Y2WCo2 (Immm)

Y2WCo2 was modelled from Y2TaCo2 (Immm; itself a constructed crystal) by replacing Ta by W.

Method
Structure relaxed by r2SCAN in the program VASP. Relaxed separately: PBEsol (VASP), the machine-learned potential PET-OMat-S and BEEF-vdW (VASP).

Computing times, on virtual CPUs of a shared Intel Xeon server
Method | k-points | One run
r2SCAN (VASP) | 12×12×12 | not given
r2SCAN (GPAW) | 12×12×12 | 14 min on 8 CPUs
PBEsol (VASP) | 12×12×12 | not given
BEEF-vdW (VASP) | 12×12×12 | not given
PET-OMat-S | n/a | under 1 s on 1 CPU
PBEsol+DMFT (w2dynamics) | 10×10×10 | not given
One run is the wall time to compute the 5-atom cell from scratch, at fixed geometry with those k-points, plus any analysis of its bands, orbitals and charges, which differs between methods. DMFT's k-points and times are for primitive cells, which can have fewer atoms, and one run covers its bands and all the iterations of its loop.

The properties listed below are for a state with no moment on Co. BEEF-vdW is a GGA with nonlocal correlation for dispersion forces, fitted with surface chemistry in mind. The density of states is a broadened average over interpolated bands, and can be 20% or more from the value at the Fermi level itself.

Structure
The crystal is orthorhombic (Immm). Its primitive cell in extended XYZ format, in Å:
5
Lattice="1.9453 -2.6848 4.4591 -1.9453 2.6848 4.4591 -1.9453 -2.6848 -4.4591" pbc="T T T"
Co 0 -1.397 0
Co 0 -3.973 0
Y 0 0 2.661
Y 0 0 6.258
W -1.945 0 0

Properties
Formation energy (eV/atom): r2SCAN gives 0.025, PBEsol gives −0.095, PET-OMat-S gives −0.081, BEEF-vdW gives −0.070
Volume per atom (Å³): r2SCAN gives 18.63, PBEsol gives 18.05, PET-OMat-S gives 18.83, BEEF-vdW gives 18.92
Bulk modulus (GPa): PET-OMat-S gives 109
Density of states at E_F (states/eV per atom): r2SCAN gives 0.82, PBEsol gives 0.87, BEEF-vdW gives 0.91

It has no band gap in r2SCAN. Dynamical mean-field theory (PBEsol+DMFT in w2dynamics; U = 7.3 eV and J = 0.88 eV on Co d) describes the paramagnet at 600 K. Such results depend on U and J. The paramagnet is a Fermi liquid. It has a mass enhancement of 1.2 and no large unscreened d moment.

Stability
At 0 K, PET-OMat-S finds no imaginary vibration in a supercell of 40 atoms. In r2SCAN it is unstable against its elements.